Relaxed crystal structures

Rb2SCl4 (I4/mmm), relaxed in r2SCAN+rVV10:
{"group": "I4/mmm", "cell": {"a": 7.112, "c": 8.671}, "sites": [["Rb", "4d", 0, 0.5, 0.25], ["S", "2a", 0, 0, 0], ["Cl", "8h", 0.2354, 0.2354, 0]]}

Be4P2S (I-4m2), relaxed in r2SCAN+rVV10:
{"group": "I-4m2", "cell": {"a": 3.527, "c": 15.111}, "sites": [["S", "2a", 0, 0, 0], ["Be", "4f", 0, 0.5, 0.0773], ["Be", "2c", 0, 0.5, 0.25], ["Be", "2d", 0, 0.5, 0.75], ["P", "4e", 0, 0, 0.3354]]}

Be4As2S (I-4m2), relaxed in r2SCAN+rVV10:
{"group": "I-4m2", "cell": {"a": 3.625, "c": 15.476}, "sites": [["S", "2a", 0, 0, 0], ["Be", "4f", 0, 0.5, 0.0734], ["Be", "2c", 0, 0.5, 0.25], ["Be", "2d", 0, 0.5, 0.75], ["As", "4e", 0, 0, 0.3381]]}

Be6SiP2S (P-4m2), relaxed in r2SCAN+rVV10:
{"group": "P-4m2", "cell": {"a": 3.592, "c": 10.165}, "sites": [["S", "1a", 0, 0, 0], ["Si", "1d", 0, 0, 0.5], ["P", "2f", 0.5, 0.5, 0.2408], ["Be", "2g", 0, 0.5, 0.1128], ["Be", "2g", 0, 0.5, 0.3683], ["Be", "2g", 0, 0.5, 0.6376]]}

ScBePS (P3m1), relaxed in r2SCAN+rVV10:
{"group": "P3m1", "cell": {"a": 3.649, "c": 5.856}, "sites": [["Sc", "1a", 0, 0, 0], ["P", "1b", "1/3", "2/3", 0.2794], ["Be", "1c", "2/3", "1/3", 0.4], ["S", "1c", "2/3", "1/3", 0.756]]}

Be4P2S (I-4m2), relaxed in r2SCAN:
{"group": "I-4m2", "cell": {"a": 3.532, "c": 15.144}, "sites": [["S", "2a", 0, 0, 0], ["Be", "4f", 0, 0.5, 0.0774], ["Be", "2c", 0, 0.5, 0.25], ["Be", "2d", 0, 0.5, 0.75], ["P", "4e", 0, 0, 0.3352]]}

Be4P2S (P42/nmc), relaxed in r2SCAN+rVV10:
{"group": "P4_2/nmc", "origin": 1, "cell": {"a": 3.543, "c": 15.051}, "sites": [["S", "2a", 0, 0, 0], ["P", "4c", 0, 0, 0.3356], ["Be", "4d", 0, 0.5, 0.0773], ["Be", "4d", 0, 0.5, 0.2548]]}

Be4P2S (R-3m), relaxed in r2SCAN+rVV10:
{"group": "R-3m", "cell": {"a": 3.55, "c": 27.096}, "sites": [["S", "3a", 0, 0, 0], ["P", "6c", 0, 0, 0.2195], ["Be", "6c", 0, 0, 0.2934], ["Be", "6c", 0, 0, 0.1359]]}
